Relaxed structures: amorphous Co40Ni30B17P13

A learned potential made each cell by melting and quenching, and DFT then relaxed it at 0 K.

A cell of the glass, with its volume free (17 B, 40 Co, 30 Ni and 13 P atoms), relaxed in r2SCAN:
100
Lattice="9.9837 0 0 0 9.9837 0 0 0 9.9837" pbc="T T T"
Co 4.829 4.597 0.107
B 7.61 9.057 0.102
Ni 9.882 9.312 0.051
P 0.151 6.92 0.17
Co 1.029 3.703 0.344
Ni 5.813 2.402 0.543
Co 2.189 0.205 0.552
Co 7.987 1.028 0.605
B 6.709 4.257 0.69
Co 4.073 8.481 0.72
B 4.387 6.506 0.758
Ni 6.301 7.53 0.775
Co 5.881 9.937 0.825
P 2.872 4.666 0.997
Co 8.515 3.323 1.13
P 4.02 1.097 1.295
Co 0.312 1.5 1.366
Ni 8.593 7.928 1.523
Ni 7.725 5.62 1.713
Ni 0.093 5.425 1.796
B 9.108 9.886 1.905
Ni 1.012 7.819 2.011
B 6.576 1.456 2.197
Ni 4.149 3.217 2.243
Ni 5.409 5.608 2.25
B 0.169 3.243 2.253
Ni 3.2 6.529 2.43
P 1.121 9.965 2.629
Ni 6.624 3.489 2.657
Co 1.819 4.099 2.814
B 7.136 7.251 2.779
Ni 3.039 8.953 2.816
Co 7.2 9.512 2.802
Ni 8.462 1.633 2.959
Co 4.994 0.362 3.129
Ni 5.304 7.909 3.195
Ni 2.792 1.349 3.268
Co 8.854 4.165 3.536
P 1.268 6.176 3.481
Co 9.081 6.718 3.614
Co 9.394 9.187 3.79
Co 0.506 1.999 3.946
B 4.619 6.163 4.08
Ni 6.554 1.67 4.283
Ni 6.688 5.875 4.291
P 3.007 3.2 4.363
Co 5.056 4.076 4.545
B 7.08 3.894 4.631
B 3.649 9.858 4.624
Co 2.866 5.407 4.716
Ni 7.54 8.05 4.749
B 7.72 0.112 4.811
Ni 1.597 9.53 4.815
Co 3.488 7.809 4.971
Co 4.424 1.674 5.42
Co 8.53 2.755 5.44
Ni 0.846 3.941 5.368
Ni 5.585 9.376 5.408
Co 8.853 5.512 5.544
Ni 1.035 7.045 5.472
Co 2.024 1.681 5.771
B 6.152 2.811 5.844
Co 9.462 0.385 5.963
Co 4.74 6.02 6.207
B 0.291 2.266 6.435
Ni 3.501 3.796 6.538
B 7.591 9.129 6.51
Ni 7.034 1.096 6.599
Co 6.78 4.564 6.615
B 1.107 8.796 6.622
P 1.889 5.31 6.71
Ni 9.207 7.994 6.665
Co 3.117 9.668 6.721
Co 6.774 7.221 6.83
P 4.68 8.137 6.975
B 8.799 1.813 7.313
Co 2.648 7.303 7.326
Co 9.322 3.891 7.4
P 3.364 1.747 7.55
P 8.337 5.881 7.639
Co 5.348 2.594 7.696
Ni 0.966 0.435 7.991
Ni 1.573 2.943 7.954
P 5.025 4.723 7.979
Co 0.496 6.274 8.034
Co 8.412 0.029 8.275
Co 6.206 8.869 8.465
Co 2.759 5.021 8.711
P 6.449 1.054 8.841
Co 7.402 3.227 8.808
Co 4.682 6.82 8.783
P 2.488 8.952 8.788
Co 4.246 0.412 9.011
Ni 8.386 7.591 9.001
Co 9.494 2.224 9.121
Ni 6.765 5.658 9.147
Ni 9.062 5.031 9.586
B 1.396 1.816 9.679
Co 3.246 2.611 9.833
Co 2.339 7.062 9.899

A cell of the glass, with its volume free (17 B, 40 Co, 30 Ni and 13 P atoms), relaxed in r2SCAN:
100
Lattice="9.9701 0 0 0 9.9701 0 0 0 9.9701" pbc="T T T"
Co 3.977 1.27 0.03
Ni 2.062 2.882 0.065
B 4.074 3.669 0.199
Co 7.989 2.588 0.642
Ni 1.471 6.954 0.818
Co 2.899 9.147 0.8
Co 9.772 0.659 0.947
Co 5.275 9.039 1.233
Ni 7.499 9.833 1.185
Co 6.25 6.583 1.446
Co 8.812 7.464 1.385
Co 6.019 3.92 1.645
P 1.98 4.472 1.57
Ni 5.868 1.456 1.675
Ni 0.221 3.024 1.669
Co 8.103 4.864 1.659
P 3.802 7.393 1.682
B 4.081 0.612 1.954
Co 3.698 2.811 2
Co 4.057 5.301 1.988
Co 2.118 1.111 2.05
B 6.95 8.276 2.373
Co 1.037 8.819 2.431
Ni 0.291 5.433 2.484
Co 8.312 1.926 2.958
P 0.184 0.772 3.061
Co 3.43 9.057 3.142
B 9.131 3.848 3.174
B 5.939 5.426 3.167
Ni 8.627 9.116 3.247
Ni 2.367 6.778 3.255
Co 5.277 7.402 3.401
Ni 7.708 6.627 3.573
P 9.969 7.244 3.583
P 6.222 2.106 3.674
Co 2.437 4.341 3.741
Co 6.331 9.764 3.695
Ni 4.774 3.784 3.81
Co 4.26 1.201 3.928
B 2.767 2.417 3.982
Co 7.266 4.021 3.95
B 4.106 5.627 4.047
Ni 0.678 2.657 4.084
B 2.006 8.411 4.395
Co 1.891 0.475 4.504
B 8.852 3.131 4.82
Co 9.578 5.041 4.812
P 4.578 9.083 5.004
B 7.746 9.695 5.047
Ni 9.556 0.604 5.136
Ni 5.899 5.643 5.3
Ni 3.833 7.059 5.36
Co 9.005 8.097 5.413
Co 7.544 1.783 5.459
Co 1.212 6.98 5.492
Co 6.597 8.107 5.671
B 0.774 9.044 5.739
Co 5.509 2.837 5.76
P 1.596 4.782 5.79
P 7.922 6.225 5.819
Ni 3.784 4.65 5.93
Ni 2.309 2.616 6.007
Ni 5.781 0.327 6.306
Ni 2.63 8.894 6.31
Co 7.808 4.124 6.412
Ni 9.801 2.668 6.487
Ni 1.01 0.612 7.055
B 4.779 6.116 7.111
Co 8.183 9.896 7.079
B 8.19 7.81 7.211
Ni 2.777 6.288 7.354
Ni 4.688 8.247 7.422
Ni 5.681 4.327 7.509
Ni 0.199 8.193 7.564
B 6.621 8.657 7.626
Co 3.434 0.661 7.686
P 5.243 1.906 7.684
Ni 9.087 5.89 7.777
Co 6.614 6.626 7.813
Co 7.519 2.219 7.875
Ni 1.241 4.174 7.86
B 9.126 3.812 7.972
B 1.894 2.148 8.051
Co 3.607 3.233 8.192
P 1.095 6.347 8.675
Co 2.332 8.277 8.692
Co 6.02 0.131 8.891
Ni 9.898 2.258 8.958
Co 7.586 4.341 9.109
Co 8.162 8.424 9.1
B 4.105 9.324 9.139
P 8.285 0.672 9.243
Ni 1.647 0.583 9.399
Co 5.807 2.749 9.576
Ni 5.343 5.179 9.648
Co 4.479 7.33 9.572
Ni 2.862 5.266 9.671
P 7.69 6.362 9.803
Co 9.903 4.792 9.925
P 0.366 8.706 9.941

A cell of the glass, with its volume free (17 B, 40 Co, 30 Ni and 13 P atoms), relaxed in r2SCAN:
100
Lattice="9.9462 0 0 0 9.9462 0 0 0 9.9462" pbc="T T T"
P 1.724 5.019 0.143
Co 4.983 1.652 0.354
Ni 2.802 2.96 0.366
Co 0.353 3.392 0.401
Co 8.296 1.523 0.541
Ni 9.781 6.069 0.464
Ni 3.201 9.647 0.461
P 0.914 9.065 0.639
Co 6.164 5.105 0.775
Co 5.565 9.304 0.834
B 4.867 3.57 0.965
Ni 2.383 7.432 0.999
Co 3.621 5.137 1.146
Co 8.024 9.186 1.211
Ni 8.364 4.371 1.436
Ni 5.024 7.113 1.539
B 6.474 0.816 1.814
P 2.437 1.379 1.784
Ni 7.74 6.831 1.752
Co 6.451 2.865 2.087
Co 0.392 0.642 2.159
P 9.333 2.632 2.314
Ni 0.087 7.893 2.288
Ni 1.247 5.601 2.385
Co 4.352 0.617 2.451
B 4.163 8.604 2.491
Co 4.009 2.929 2.643
Ni 1.48 3.163 2.722
Co 2.215 9.089 2.912
Co 8.103 0.903 3.044
Ni 5.02 5.105 3.048
B 2.926 4.743 3.051
P 7.111 5.024 3.086
Co 6.21 9.039 3.129
Ni 3.228 6.863 3.231
P 8.274 8.372 3.505
Co 9.088 5.944 3.7
B 4.898 7.691 3.941
Co 6.001 1.373 3.954
Co 8.066 3.348 3.952
Co 2.315 1.332 4.118
Ni 6.746 6.848 4.148
Co 0.084 9.475 4.376
Co 9.888 1.892 4.522
Co 1.07 7.155 4.517
Co 4.131 9.712 4.547
Co 3.144 3.679 4.677
B 2.565 5.675 4.676
Ni 0.88 4.552 4.777
B 4.185 1.838 4.861
Ni 5.577 3.495 4.922
B 2.028 9.286 4.905
Co 4.581 5.991 5.177
Co 7.704 0.083 5.306
Co 8.723 7.695 5.643
Co 5.812 8.52 5.595
P 7.477 2.212 5.654
Co 7.502 5.06 5.701
Co 3.213 7.807 5.667
P 1.58 2.672 5.867
P 9.526 5.671 6.088
Co 5.501 1.001 6.329
Co 2.762 0.52 6.412
Ni 9.248 3.396 6.549
P 6.829 6.886 6.599
Co 0.966 8.725 6.597
Ni 2.755 5.003 6.655
B 4.398 9.235 6.748
B 9.042 9.376 6.725
Ni 3.863 2.744 6.809
P 4.922 4.664 6.784
Ni 0.21 1.074 7.007
P 1.983 6.935 7.223
Ni 6.519 3.272 7.255
Ni 7.335 8.799 7.501
Ni 4.936 7.32 7.604
Co 7.587 1.196 7.95
Ni 1.599 2.978 8.02
Ni 0.709 5.324 8.009
B 1.567 0.06 8.078
Co 8.634 6.797 8.078
B 5.39 1.897 8.241
Ni 3.044 8.693 8.167
Ni 6.45 5.473 8.256
Ni 5.336 9.799 8.502
Co 3.362 1.286 8.567
P 9.372 2.334 8.663
Ni 8.551 4.342 8.777
Co 4.549 4.016 8.948
Co 3.072 6.246 8.93
Ni 0.848 7.662 8.943
Co 9.255 9.508 8.923
B 7.197 9.688 9.397
B 4.94 6.191 9.534
Co 6.726 3.055 9.628
Co 6.59 7.574 9.576
B 4.337 7.921 9.614
Ni 1.148 1.138 9.721
B 7.858 5.944 9.826
B 8.696 7.695 9.906

A cell of the glass, with its volume free (17 B, 40 Co, 30 Ni and 13 P atoms), relaxed in r2SCAN:
100
Lattice="9.9739 0 0 0 9.9739 0 0 0 9.9739" pbc="T T T"
Ni 2.18 4.185 0.04
Ni 2.724 1.733 0.18
Ni 5.351 2.077 0.258
Co 6.754 6.286 0.402
Co 9.258 6.919 0.441
P 4.347 0.22 0.527
B 1.465 5.98 0.522
B 4.799 6.419 0.457
Co 7.094 3.87 0.569
Co 2.336 9.273 0.695
Ni 9.224 9.679 0.692
Co 6.549 9.84 0.868
B 0.974 0.845 0.966
Ni 9.497 4.322 1.206
P 7.431 1.816 1.545
P 1.483 2.843 1.704
Ni 3.374 6.247 1.721
Co 3.752 3.308 1.781
Ni 1.31 7.422 1.844
B 5.777 3.053 2.006
Ni 7.628 7.963 2.012
Ni 4.561 8.469 1.955
Ni 9.558 1.947 2.136
Co 5.439 5.03 2.149
B 9.534 8.238 2.113
Co 3.003 0.888 2.395
Co 1.511 4.933 2.46
P 7.415 5.805 2.464
Co 5.452 1.065 2.576
Co 0.684 9.712 2.726
Co 9.484 6.252 2.822
Co 8.06 0.217 3.021
Co 7.522 3.659 2.957
P 2.663 8.683 3.046
B 6.273 9.148 2.969
P 3.543 4.815 3.525
Ni 5.912 7.138 3.515
Co 2.351 2.84 3.803
Ni 4.976 3.081 3.892
Co 9.716 4.014 4.046
B 4.063 1.314 4.105
Co 3.402 6.94 4.085
Ni 4.718 9.261 4.313
P 8.32 2.072 4.442
Co 1.002 7.71 4.423
Ni 2.413 0.281 4.584
Ni 0.326 1.384 4.591
Co 7.856 5.702 4.637
P 9.377 9.235 4.613
Co 6.365 1.238 4.777
B 9.85 6.076 4.771
Ni 7.136 8.716 4.805
Ni 5.24 5.249 4.871
Co 1.738 5.317 4.922
B 4.886 7.369 5.251
Co 7.143 3.605 5.415
P 1.187 3.277 5.606
B 5.313 2.847 5.901
Ni 3.485 3.72 5.925
Co 2.984 8.505 5.937
Ni 4.369 1.01 6.127
Co 9.002 7.506 6.069
Co 6.559 6.774 6.215
B 6.231 0.04 6.346
Co 8.272 0.253 6.281
Ni 9.26 2.602 6.51
Co 9.581 5.094 6.497
Co 0.785 9.322 6.459
Ni 1.948 1.464 6.59
Ni 3.778 6.28 6.606
B 7.528 5.12 6.703
Ni 1.417 6.863 6.785
Co 5.086 8.514 6.94
B 7.29 8.491 6.929
Co 6.612 1.991 7.163
Co 5.686 4.351 7.236
Co 1.572 3.736 7.642
B 9.824 6.971 7.868
P 3.487 4.633 8.002
P 9.194 1.063 8.065
Ni 4.196 2.558 8.096
P 3.024 8.089 8.06
Co 8.041 3.896 8.186
Co 8.009 6.412 8.203
Ni 3.496 0.199 8.344
Co 5.543 6.431 8.315
Co 8.98 8.78 8.28
Ni 6.641 9.829 8.335
B 2.156 2.006 8.386
Co 1.066 0.232 8.834
B 6.246 3.148 8.791
Ni 0.282 5.305 8.916
Co 1.128 7.791 9.221
Co 3.151 6.332 9.259
Co 7.694 1.739 9.401
Ni 0.307 2.509 9.457
Ni 4.89 8.298 9.514
Ni 4.842 4.462 9.736
B 8.401 5.123 9.702
P 7.412 8.213 9.68
